Relaxed structures: CaAl2Po4

In CaAl2Po4, every Al atom was replaced by Ga, In or Tl. Each began in the structure of CaAl2Po4, and the atoms and the lattice relaxed within its symmetry.

CaGa2Po4 (I422), relaxed in PBEsol (VASP):
{"group": "I422", "cell": {"a": 8.166, "c": 6.742}, "sites": [["Ca", "2a", 0, 0, 0], ["Ga", "4c", 0, 0.5, 0], ["Po", "8j", 0.1887, 0.3113, 0.75]]}

CaIn2Po4 (I422), relaxed in PBEsol (VASP):
{"group": "I422", "cell": {"a": 8.268, "c": 7.119}, "sites": [["Ca", "2a", 0, 0, 0], ["In", "4c", 0, 0.5, 0], ["Po", "8j", 0.1977, 0.3023, 0.75]]}

CaTl2Po4 (I4/mmm), relaxed in PBEsol (VASP):
{"group": "I4/mmm", "cell": {"a": 8.639, "c": 6.51}, "sites": [["Ca", "2a", 0, 0, 0], ["Po", "8f", 0.25, 0.25, 0.25], ["Tl", "4c", 0, 0.5, 0]]}
